Relaxed structures from a DFT study of an N vacancy near the interface of SiO2 on GaN(1-100)

They can include metastable forms and reference structures, such as a clean host or a free molecule. Learned potentials proposed many of the starting structures, and made any amorphous part.

A periodic cell (Ga80H4N79O70Si35, net moment 1 μB), relaxed in r2SCAN:
268
Lattice="12.7344 0 0 0 10.3688 0 -0.7418 0.9081 25.2844" pbc="T T T"
N 10.892 4.694 0.408
Ga 10.903 2.722 0.594
N 4.574 4.831 0.627
Ga 10.927 7.925 0.641
Ga 1.391 8.023 0.598
N 10.844 9.879 0.639
N 1.463 10.014 0.594
Ga 1.404 2.78 0.685
N 7.712 4.602 0.699
N 1.397 4.731 0.664
Ga 7.737 8.011 0.699
Ga 4.592 2.874 0.81
Ga 4.553 8.051 0.801
N 4.622 10.005 0.835
N 7.697 9.98 0.917
Ga 7.732 2.691 0.955
Ga 12.517 0.225 1.476
Ga 9.338 5.357 1.544
Ga 12.48 5.401 1.464
N 12.512 2.172 1.571
Ga 2.968 5.46 1.593
N 9.342 7.305 1.628
N 12.542 7.353 1.569
Ga 9.351 0.203 1.734
Ga 2.979 0.269 1.692
N 9.407 2.148 1.731
N 2.978 2.217 1.689
Ga 6.17 5.42 1.654
N 2.923 7.402 1.66
N 6.159 7.364 1.69
N 6.11 2.199 1.842
Ga 6.143 0.259 1.853
N 12.501 4.749 3.342
N 12.505 9.947 3.343
Ga 12.515 2.783 3.421
N 2.975 4.776 3.431
N 9.348 4.771 3.419
Ga 12.519 7.986 3.398
Ga 2.96 2.816 3.515
Ga 9.375 2.819 3.524
N 6.152 4.8 3.497
Ga 2.946 8.004 3.484
Ga 6.155 7.997 3.529
Ga 9.351 7.966 3.469
N 9.354 9.925 3.543
N 2.969 9.961 3.498
Ga 6.147 2.851 3.614
N 6.139 9.947 3.634
Ga 1.35 5.395 4.317
Ga 10.95 5.411 4.343
Ga 10.976 0.217 4.392
N 1.354 2.127 4.409
N 10.96 2.173 4.417
Ga 4.543 5.439 4.4
Ga 7.769 5.423 4.392
N 1.351 7.33 4.351
N 4.535 7.386 4.428
N 7.762 7.368 4.425
N 10.959 7.363 4.389
Ga 1.33 10.498 4.396
Ga 4.522 0.248 4.48
Ga 7.769 0.231 4.464
N 4.538 2.2 4.469
N 7.776 2.19 4.452
Ga 1.352 8.072 6.148
Ga 1.368 2.845 6.223
Ga 10.948 2.834 6.238
N 1.365 4.797 6.178
N 4.555 4.817 6.242
N 7.764 4.796 6.236
N 10.944 4.795 6.199
Ga 10.974 8.03 6.23
N 11.04 9.986 6.247
Ga 7.771 2.838 6.275
Ga 4.556 2.859 6.279
Ga 4.524 8.044 6.267
Ga 7.759 8.024 6.26
N 4.463 9.996 6.307
N 7.764 9.977 6.291
Ga -0.205 5.445 7.135
Ga 6.163 5.448 7.148
Ga 9.364 5.437 7.149
Ga 2.937 5.461 7.126
Ga -0.05 0.264 7.191
Ga 2.828 0.289 7.231
N -0.209 2.22 7.162
N 2.959 2.243 7.16
N 6.164 2.208 7.166
N 9.365 2.202 7.184
N -0.173 7.412 7.188
N 2.912 7.433 7.179
N 6.137 7.402 7.163
N 9.376 7.393 7.151
Ga 6.125 10.622 7.167
Ga 9.4 10.617 7.16
Ga 9.35 2.849 9.021
Ga -0.217 2.858 8.988
Ga 2.963 2.87 8.98
Ga 6.169 2.858 8.993
N -0.215 4.817 8.984
N 2.953 4.829 8.966
N 6.172 4.812 8.989
N 9.358 4.8 8.993
Ga 6.142 8.034 9.005
Ga 9.377 8.031 8.984
N -0.193 9.973 9.022
N 2.965 9.981 9.044
N 6.147 9.983 8.989
N 9.364 9.986 8.991
Ga -0.169 8.03 9.056
Ga 2.948 8.043 9.057
N 1.374 2.196 9.869
N 4.569 2.206 9.869
N 10.94 2.216 9.944
Ga 7.772 5.422 9.931
Ga 10.934 5.428 9.948
Ga 1.37 5.476 9.913
Ga 4.561 5.461 9.873
N 7.768 7.376 9.855
N 10.96 7.381 9.946
Ga 4.562 10.614 9.925
Ga 7.745 10.64 9.871
Ga 10.951 10.625 9.915
N 7.746 2.227 9.95
N 4.548 7.408 9.975
Ga 1.384 10.597 9.971
N 1.402 7.416 10.088
Ga 1.38 2.886 11.646
Ga 7.777 8.049 11.642
Ga 4.556 2.863 11.667
N 1.361 4.848 11.721
N 4.563 4.821 11.677
N 4.538 9.976 11.743
N 7.727 9.995 11.672
N 10.952 9.968 11.732
Ga 7.718 2.849 11.812
Ga 10.945 2.863 11.782
N 7.789 4.791 11.792
N 10.91 4.81 11.801
Ga 4.575 8.041 11.845
Ga 10.962 8.019 11.771
N 1.389 9.949 11.79
Ga 1.414 8.028 12.026
N 2.955 2.243 12.526
N -0.161 2.161 12.618
N 9.34 2.162 12.646
Ga 6.15 5.394 12.649
N 6.252 7.35 12.607
N 9.325 7.433 12.648
Ga 9.328 10.597 12.598
N 6.094 2.156 12.72
Ga 2.985 5.43 12.654
Ga -0.204 10.56 12.712
Ga 2.968 10.631 12.739
Ga 6.143 10.56 12.675
Ga -0.213 5.383 12.755
Ga 9.345 5.452 12.808
N -0.242 7.336 12.913
N 3.103 7.382 13.113
H 9.366 2.439 13.63
Si 0.038 2.775 14.249
Si 2.899 2.882 14.168
O 5.999 4.426 14.182
O 2.887 4.469 14.158
O 6.104 9.55 14.198
O 9.165 9.785 14.194
H 2.902 10.309 14.218
Si 5.764 2.854 14.325
O -0.193 4.357 14.261
Si 6.376 7.976 14.257
Si 9.22 8.189 14.257
O -0.232 9.625 14.287
Si 12.149 8.083 14.522
O 9.462 5.03 14.583
O 1.511 2.319 14.788
O 4.28 2.377 14.827
O 5.215 7.085 14.947
Si 3.635 7.487 14.893
O 7.833 7.603 14.89
O 10.604 7.755 14.947
O 11.652 1.93 15.052
O 6.687 2.157 15.418
O 3.689 8.923 15.689
O 0.166 7.383 15.762
O 2.855 6.455 15.857
Si 9.361 4.715 16.158
O 7.902 4.14 16.52
Si 11.37 2.296 16.598
O 10.383 3.543 16.602
Si 7.277 2.699 16.816
O 8.256 1.475 17.128
O 9.623 5.888 17.237
O 0.04 2.724 17.259
Si 3.9 9.175 17.294
O 10.784 1.035 17.416
Si 0.099 7.598 17.381
Si 2.789 6.425 17.489
O 0.402 9.178 17.569
O 2.8 10.308 17.663
O 1.247 6.599 17.946
O 3.634 7.721 17.977
O 5.294 9.641 18.002
O 6.295 2.936 18.058
Si 9.362 1.074 18.193
O 3.423 5.105 18.169
O 11.482 7.305 18.198
Si 1.437 10 18.485
Si 10.121 6.543 18.622
Si 0.429 2.515 18.812
O 9.031 10.019 18.798
O 0.814 0.977 19.075
O 1.634 3.485 19.13
O 8.935 7.507 19.141
O 9.398 2.234 19.325
Si 3.107 4.02 19.342
O 4.141 2.791 19.356
Si 5.728 2.556 19.512
Si 5.63 9.849 19.604
O 11.934 2.944 19.747
O 1.823 9.008 19.676
Si 8.553 8.899 19.841
O 6.042 1.02 19.857
O 10.435 5.596 19.925
O 6.938 8.98 20.049
Si 10.586 2.389 20.42
O 4.308 9.548 20.516
O 6.366 3.437 20.721
O 3.162 4.649 20.82
Si 2.91 8.763 20.825
O 10.896 0.904 20.945
O 3.289 7.212 20.881
O 8.163 5.33 21.152
O 5.485 5.851 21.226
O 9.42 9.094 21.214
Si 9.763 5.075 21.316
O 10.081 3.491 21.482
Si 6.684 4.796 21.533
Si 3.883 5.887 21.522
O 12.057 8.977 21.77
Si 10.714 9.906 21.788
O 2.066 9.13 22.145
O 10.351 5.76 22.698
Si 0.583 9.274 22.784
O 3.479 5.801 23.1
O 0.32 10.862 23.108
O 6.69 4.665 23.158
O 10.529 10.425 23.302
O 2.635 0.878 23.846
O 8.207 11.038 23.827
O 8.267 6.587 23.937
O 5.43 11.069 23.897
Si 9.873 6.457 24.092
O 5.632 6.81 24.131
O 0.546 8.41 24.147
Si 6.896 5.836 24.248
Si 9.742 1.03 24.282
Si 1.1 1.274 24.257
O 10.09 2.595 24.364
O 0.79 2.838 24.366
Si 4.039 6.621 24.364
O 10.427 7.922 24.354
Si 4.032 1.297 24.509
O 3.485 8.105 24.512
H 7.045 8.722 24.475
Si 6.861 1.167 24.556
O 4.073 2.892 24.551
O 6.955 2.741 24.673
H 0.688 5.978 24.982

A periodic cell (Ga80H4N79O70Si35, net moment 1 μB), relaxed in r2SCAN:
268
Lattice="12.7344 0 0 0 10.3688 0 -0.7418 0.9081 25.2844" pbc="T T T"
N 10.905 4.718 0.417
Ga 10.921 2.744 0.595
N 4.581 4.859 0.631
Ga 1.403 8.065 0.616
N 1.48 10.055 0.603
Ga 1.418 2.817 0.685
N 7.722 4.626 0.696
N 1.403 4.771 0.67
Ga 7.751 8.031 0.695
Ga 10.947 7.952 0.663
N 10.88 9.907 0.664
Ga 4.61 2.901 0.798
Ga 4.558 8.079 0.813
N 4.64 10.032 0.825
Ga 7.748 2.714 0.944
N 7.717 10 0.905
Ga 12.553 0.258 1.524
Ga 9.348 5.375 1.546
Ga 12.491 5.448 1.477
N 12.527 2.206 1.576
Ga 2.975 5.503 1.597
N 9.353 7.323 1.629
N 12.562 7.402 1.607
Ga 9.365 0.224 1.729
Ga 3.003 0.305 1.686
N 9.42 2.169 1.726
N 2.998 2.256 1.68
Ga 6.18 5.442 1.653
N 2.926 7.442 1.685
N 6.171 7.385 1.686
Ga 6.166 0.282 1.835
N 6.127 2.221 1.83
Ga 12.518 2.846 3.411
N 2.974 4.844 3.439
N 9.354 4.78 3.418
N 12.513 4.81 3.353
Ga 12.548 8.032 3.449
N 12.594 9.998 3.43
Ga 9.385 2.828 3.523
Ga 2.987 2.891 3.495
N 6.159 4.813 3.493
Ga 2.944 8.042 3.519
Ga 6.168 8.012 3.524
Ga 9.361 7.976 3.469
N 9.377 9.934 3.528
N 3 9.994 3.487
Ga 6.165 2.864 3.605
N 6.172 9.961 3.607
Ga 10.992 0.224 4.386
Ga 1.451 0.315 4.437
Ga 4.564 0.264 4.448
N 7.788 2.191 4.446
N 10.976 2.179 4.404
N 1.371 2.265 4.361
Ga 7.775 5.428 4.391
Ga 10.95 5.418 4.352
Ga 1.353 5.454 4.358
Ga 4.556 5.462 4.4
N 4.548 7.403 4.423
N 7.769 7.372 4.421
N 10.965 7.368 4.394
Ga 7.792 0.232 4.454
N 4.55 2.22 4.452
N 1.359 7.423 4.462
Ga 1.368 2.843 6.211
Ga 10.96 2.786 6.237
N 10.93 4.747 6.198
N 1.351 4.795 6.198
N 4.552 4.814 6.238
N 7.757 4.782 6.231
Ga 10.935 7.986 6.24
N 10.959 9.94 6.221
Ga 7.776 2.829 6.27
Ga 4.562 2.862 6.267
Ga 4.53 8.023 6.264
Ga 7.749 8.008 6.26
Ga 1.274 8.062 6.323
N 4.551 9.97 6.258
N 7.765 9.96 6.276
Ga 2.91 0.28 7.048
N -0.181 2.105 7.138
N 2.958 2.231 7.143
Ga 2.934 5.444 7.133
Ga -0.132 10.467 7.128
N 6.166 2.198 7.158
N 9.365 2.178 7.182
Ga 6.161 5.431 7.151
Ga 9.355 5.403 7.153
Ga 12.496 5.383 7.161
N 12.467 7.31 7.247
N 2.919 7.407 7.189
N 6.133 7.38 7.165
N 9.346 7.356 7.159
Ga 6.152 10.61 7.157
Ga 9.373 10.594 7.162
N 2.927 9.981 8.913
Ga -0.221 2.784 8.969
Ga 2.955 2.84 8.968
Ga 6.162 2.839 8.988
Ga 9.341 2.82 9.02
N -0.228 4.744 8.998
N 2.945 4.799 8.966
N 6.161 4.791 8.99
N 9.345 4.769 8.997
Ga 2.936 8.033 9.043
Ga 6.131 8.014 9.003
Ga 9.361 7.997 8.989
N -0.213 9.936 9.002
N 6.136 9.963 8.975
N 9.346 9.953 8.989
Ga -0.201 7.988 9.079
N 1.373 2.161 9.861
N 4.559 2.183 9.857
N 7.736 2.202 9.947
N 10.93 2.179 9.938
Ga 1.359 5.439 9.908
Ga 4.547 5.442 9.87
Ga 7.761 5.397 9.934
N 7.751 7.349 9.859
Ga 1.377 10.567 9.923
Ga 4.527 10.593 9.869
Ga 7.729 10.615 9.869
Ga 10.936 10.592 9.908
Ga 10.924 5.386 9.953
N 10.934 7.341 9.966
N 4.531 7.394 9.969
N 1.393 7.385 10.08
Ga 1.369 2.858 11.636
Ga 7.763 8.024 11.643
Ga 4.544 2.839 11.657
N 1.352 4.821 11.719
N 4.551 4.798 11.673
N 1.382 9.92 11.749
N 10.939 9.938 11.725
N 4.513 9.955 11.695
N 7.712 9.969 11.667
Ga 7.707 2.825 11.81
Ga 10.936 2.833 11.776
N 7.778 4.767 11.796
N 10.898 4.779 11.807
Ga 4.56 8.02 11.837
Ga 10.944 7.989 11.78
Ga 1.403 8 12.017
N 2.944 2.219 12.517
N -0.17 2.133 12.613
N 9.329 2.136 12.639
Ga 6.136 5.37 12.649
N 6.236 7.326 12.604
Ga 6.117 10.539 12.644
Ga 9.315 10.572 12.591
N 6.081 2.131 12.714
Ga 2.974 5.405 12.655
N 9.307 7.411 12.655
Ga -0.208 10.533 12.686
Ga 2.954 10.607 12.708
Ga -0.223 5.356 12.754
Ga 9.333 5.429 12.812
N -0.253 7.31 12.911
N 3.09 7.362 13.11
H 9.358 2.409 13.624
Si 0.031 2.746 14.246
Si 2.889 2.853 14.161
O 2.881 4.441 14.157
O 5.985 4.399 14.179
O 6.069 9.533 14.171
O 9.149 9.77 14.19
H 2.895 10.265 14.183
Si 5.753 2.826 14.323
O -0.194 4.329 14.257
Si 6.358 7.962 14.25
Si 9.206 8.174 14.26
O -0.227 9.606 14.266
Si 12.143 8.068 14.516
O 9.463 5.036 14.591
O 1.504 2.286 14.781
O 4.269 2.342 14.819
O 5.201 7.071 14.947
Si 3.622 7.475 14.893
O 7.813 7.6 14.893
O 10.596 7.752 14.946
O 11.643 1.916 15.061
O 6.674 2.14 15.425
O 3.677 8.913 15.689
O 0.16 7.376 15.76
O 2.844 6.442 15.858
Si 9.356 4.715 16.164
O 7.896 4.132 16.507
Si 11.368 2.3 16.604
O 10.386 3.55 16.607
Si 7.267 2.696 16.817
O 8.247 1.477 17.144
O 0.04 2.727 17.263
O 9.599 5.885 17.252
Si 3.895 9.168 17.294
O 10.779 1.045 17.43
Si 0.094 7.593 17.378
Si 2.78 6.418 17.491
O 0.403 9.172 17.567
O 2.798 10.305 17.666
O 1.238 6.593 17.947
O 3.626 7.715 17.977
O 5.29 9.634 18.003
O 6.286 2.95 18.059
Si 9.358 1.087 18.208
O 3.414 5.101 18.174
O 11.473 7.306 18.187
Si 1.434 9.996 18.486
Si 10.113 6.55 18.627
Si 0.426 2.512 18.817
O 9.034 10.034 18.821
O 0.803 0.971 19.074
O 1.637 3.471 19.143
O 8.936 7.521 19.151
O 9.394 2.251 19.337
O 4.147 2.805 19.385
Si 3.103 4.025 19.356
Si 5.735 2.566 19.519
Si 5.63 9.856 19.603
O 1.821 9.01 19.682
O 6.049 1.027 19.847
O 11.933 2.946 19.752
O 10.439 5.61 19.932
Si 8.554 8.909 19.858
O 6.938 8.989 20.058
Si 10.584 2.404 20.432
O 4.306 9.568 20.516
O 6.385 3.441 20.728
O 3.145 4.67 20.828
Si 2.911 8.779 20.831
O 3.3 7.232 20.892
O 10.884 0.92 20.966
O 8.168 5.348 21.159
O 5.483 5.849 21.222
O 9.424 9.101 21.232
Si 9.769 5.094 21.326
O 10.087 3.51 21.492
Si 6.691 4.806 21.537
Si 3.883 5.9 21.527
O 12.066 8.997 21.781
Si 10.717 9.917 21.804
O 2.071 9.151 22.152
O 10.358 5.783 22.707
Si 0.591 9.303 22.796
O 3.486 5.823 23.108
O 0.332 10.893 23.114
O 6.695 4.692 23.162
O 10.552 10.429 23.324
O 2.647 0.912 23.845
O 8.24 11.056 23.836
O 8.278 6.615 23.941
O 5.451 11.094 23.887
Si 9.886 6.481 24.103
O 5.638 6.839 24.131
Si 6.905 5.867 24.248
O 0.554 8.448 24.165
Si 9.774 1.048 24.298
Si 1.111 1.309 24.26
O 10.12 2.613 24.367
O 0.804 2.874 24.366
Si 4.046 6.648 24.369
O 10.448 7.941 24.379
Si 6.885 1.188 24.547
Si 4.051 1.322 24.498
O 4.098 2.918 24.54
O 3.483 8.128 24.527
H 7.059 8.742 24.472
O 6.982 2.761 24.662
H 0.692 6.021 24.989

A periodic cell (Ga80H4N79O70Si35, charge +1), relaxed in r2SCAN:
268
Lattice="12.7344 0 0 0 10.3688 0 -0.7418 0.9081 25.2844" pbc="T T T"
N 10.896 4.71 0.413
Ga 10.904 2.74 0.586
N 4.572 4.849 0.63
Ga 10.933 7.943 0.643
Ga 1.394 8.051 0.602
N 10.856 9.897 0.649
N 1.464 10.041 0.605
Ga 1.406 2.807 0.679
N 7.713 4.618 0.696
N 1.398 4.758 0.665
Ga 7.74 8.025 0.688
Ga 4.597 2.894 0.8
Ga 4.553 8.068 0.805
N 4.62 10.023 0.84
Ga 7.733 2.708 0.94
N 7.699 9.993 0.908
Ga 12.52 0.251 1.475
Ga 9.338 5.371 1.535
Ga 12.48 5.433 1.457
N 12.514 2.198 1.575
Ga 6.173 5.435 1.645
Ga 2.97 5.491 1.587
N 9.345 7.319 1.624
N 12.551 7.385 1.591
Ga 9.349 0.22 1.72
Ga 2.984 0.295 1.686
N 2.981 2.243 1.689
N 9.408 2.163 1.724
N 2.919 7.433 1.681
N 6.162 7.378 1.686
Ga 6.152 0.277 1.838
N 6.113 2.215 1.834
N 12.51 4.798 3.349
Ga 12.501 2.837 3.406
N 2.968 4.824 3.438
N 9.35 4.783 3.416
Ga 12.522 8.012 3.417
N 12.528 9.979 3.384
Ga 9.37 2.832 3.514
Ga 2.977 2.87 3.499
N 6.153 4.811 3.494
Ga 2.95 8.032 3.501
Ga 6.163 8.006 3.519
Ga 9.349 7.976 3.458
N 9.354 9.935 3.527
N 2.957 9.992 3.522
Ga 6.155 2.864 3.604
N 6.146 9.957 3.617
Ga 1.343 0.281 4.324
Ga 1.351 5.437 4.336
Ga 10.943 5.425 4.342
Ga 10.957 0.237 4.376
N 1.356 2.212 4.387
N 7.777 2.194 4.448
N 10.963 2.189 4.409
Ga 7.771 5.43 4.388
Ga 4.552 5.451 4.399
N 1.355 7.413 4.424
N 4.541 7.397 4.427
N 7.765 7.374 4.421
N 10.958 7.375 4.388
Ga 7.772 0.237 4.452
Ga 4.545 0.265 4.457
N 4.538 2.214 4.459
Ga 10.942 2.832 6.232
Ga 1.363 2.857 6.219
N 1.365 4.809 6.191
N 4.557 4.804 6.241
N 7.764 4.791 6.231
N 10.943 4.79 6.199
Ga 10.95 8.012 6.227
N 10.982 9.967 6.218
Ga 7.771 2.838 6.27
Ga 4.559 2.851 6.272
Ga 1.369 7.977 6.261
Ga 4.555 8.023 6.263
Ga 7.761 8.014 6.258
N 4.522 9.975 6.273
N 7.764 9.968 6.277
N -0.199 2.182 7.148
N 2.941 2.193 7.142
Ga 2.955 5.435 7.141
Ga -0.177 10.603 7.149
N 6.162 2.201 7.162
N 9.364 2.196 7.181
Ga 6.17 5.433 7.155
Ga 9.358 5.424 7.156
Ga 12.515 5.426 7.151
N -0.198 7.397 7.206
N 2.95 7.409 7.203
N 6.148 7.386 7.167
N 9.37 7.378 7.155
Ga 2.956 10.623 7.185
Ga 6.155 10.616 7.168
Ga 9.371 10.612 7.162
Ga -0.22 2.835 8.988
Ga 2.959 2.842 8.98
Ga 6.17 2.846 8.996
Ga 9.346 2.838 9.025
N -0.218 4.793 8.985
N 2.954 4.8 8.967
N 6.172 4.797 8.991
N 9.356 4.787 8.995
Ga 6.146 8.018 9.011
Ga 9.374 8.017 8.991
N -0.186 9.966 8.973
N 2.946 9.971 8.988
N 6.145 9.969 8.981
N 9.361 9.973 8.985
Ga -0.176 8.017 9.075
Ga 2.955 8.025 9.077
N 1.371 2.179 9.864
N 4.565 2.188 9.861
N 7.744 2.212 9.949
N 10.939 2.201 9.938
Ga 4.562 5.442 9.881
Ga 7.771 5.408 9.941
Ga 1.37 5.455 9.917
N 7.767 7.361 9.858
N 10.957 7.368 9.95
Ga 4.559 10.6 9.915
Ga 7.742 10.626 9.877
Ga 10.948 10.613 9.908
Ga 10.93 5.412 9.957
N 4.55 7.393 9.979
Ga 1.379 10.588 9.954
N 1.401 7.4 10.083
Ga 1.377 2.871 11.649
Ga 7.776 8.033 11.649
Ga 4.553 2.847 11.67
N 1.361 4.832 11.72
N 4.561 4.803 11.678
N 4.529 9.958 11.723
N 7.724 9.978 11.669
N 10.956 9.952 11.716
Ga 7.715 2.835 11.819
Ga 10.944 2.849 11.786
N 7.788 4.776 11.796
N 10.909 4.795 11.803
Ga 10.961 8.002 11.781
N 1.386 9.931 11.764
Ga 4.574 8.023 11.856
Ga 1.415 8.012 12.038
N 2.951 2.225 12.521
N -0.163 2.145 12.615
N 9.34 2.146 12.642
N 6.251 7.333 12.608
N 9.323 7.419 12.649
Ga 9.329 10.582 12.592
N 6.091 2.139 12.717
Ga 2.985 5.414 12.663
Ga 6.148 5.377 12.658
Ga -0.203 10.547 12.703
Ga 6.137 10.547 12.667
Ga 2.962 10.616 12.729
Ga -0.214 5.368 12.761
Ga 9.343 5.438 12.817
N -0.242 7.32 12.913
N 3.099 7.369 13.112
H 9.368 2.417 13.628
Si 2.895 2.861 14.17
O 2.883 4.448 14.16
O 5.991 4.405 14.182
O 6.091 9.536 14.185
O 9.168 9.774 14.186
H 2.889 10.269 14.201
Si 0.035 2.756 14.254
Si 5.761 2.832 14.331
O -0.189 4.338 14.259
Si 6.372 7.964 14.26
Si 9.22 8.178 14.261
O -0.225 9.613 14.272
Si 12.152 8.073 14.527
O 9.466 5.026 14.586
O 1.508 2.292 14.782
O 4.276 2.348 14.819
O 5.211 7.071 14.944
Si 3.633 7.479 14.907
O 7.83 7.598 14.891
O 10.606 7.748 14.945
O 11.646 1.917 15.055
O 6.682 2.138 15.422
O 3.693 8.919 15.691
O 0.17 7.38 15.764
O 2.852 6.445 15.862
Si 9.359 4.707 16.163
O 7.898 4.127 16.507
Si 11.37 2.292 16.604
O 10.385 3.539 16.602
Si 7.279 2.686 16.819
O 8.264 1.467 17.126
O 9.611 5.881 17.241
O 0.044 2.723 17.256
Si 3.899 9.175 17.3
O 10.789 1.032 17.426
Si 0.098 7.595 17.386
Si 2.786 6.421 17.498
O 0.4 9.176 17.57
O 2.796 10.306 17.662
O 1.244 6.596 17.951
O 3.631 7.72 17.979
O 5.291 9.642 18.009
O 6.302 2.927 18.064
Si 9.363 1.071 18.199
O 3.422 5.104 18.177
O 11.475 7.303 18.19
Si 1.433 10.001 18.485
Si 10.116 6.542 18.623
Si 0.428 2.517 18.812
O 9.033 10.017 18.806
O 0.809 0.978 19.076
O 1.632 3.485 19.137
O 8.933 7.506 19.147
O 9.394 2.232 19.33
Si 3.106 4.016 19.348
O 4.142 2.788 19.356
Si 5.729 2.554 19.517
Si 5.629 9.849 19.612
O 11.929 2.945 19.743
O 1.818 9.013 19.681
Si 8.551 8.897 19.848
O 6.04 1.02 19.87
O 10.436 5.597 19.926
O 6.938 8.98 20.057
Si 10.584 2.393 20.422
O 4.307 9.544 20.524
O 6.361 3.444 20.726
O 3.167 4.643 20.828
Si 2.905 8.765 20.827
O 3.273 7.211 20.884
O 10.893 0.911 20.959
O 8.163 5.337 21.157
O 5.483 5.863 21.229
O 9.421 9.094 21.222
Si 9.763 5.079 21.315
O 10.081 3.495 21.486
Si 6.682 4.806 21.53
Si 3.881 5.89 21.519
O 12.058 8.981 21.779
Si 10.713 9.908 21.79
O 2.067 9.137 22.152
O 10.349 5.766 22.702
Si 0.585 9.284 22.788
O 3.482 5.812 23.103
O 0.317 10.873 23.117
O 6.688 4.688 23.16
O 10.533 10.421 23.312
O 8.216 11.051 23.831
O 2.633 0.89 23.853
O 8.27 6.615 23.948
O 5.429 11.077 23.9
Si 9.878 6.472 24.089
O 5.63 6.838 24.142
Si 6.896 5.862 24.242
O 0.548 8.428 24.16
Si 9.753 1.041 24.279
Si 1.098 1.293 24.254
O 10.105 2.604 24.365
O 0.791 2.857 24.368
Si 4.037 6.638 24.36
O 10.448 7.928 24.369
Si 6.864 1.18 24.546
Si 4.032 1.31 24.504
O 4.074 2.905 24.547
O 3.469 8.116 24.526
H 7.051 8.741 24.465
O 6.956 2.753 24.663
H 0.689 6.005 24.983
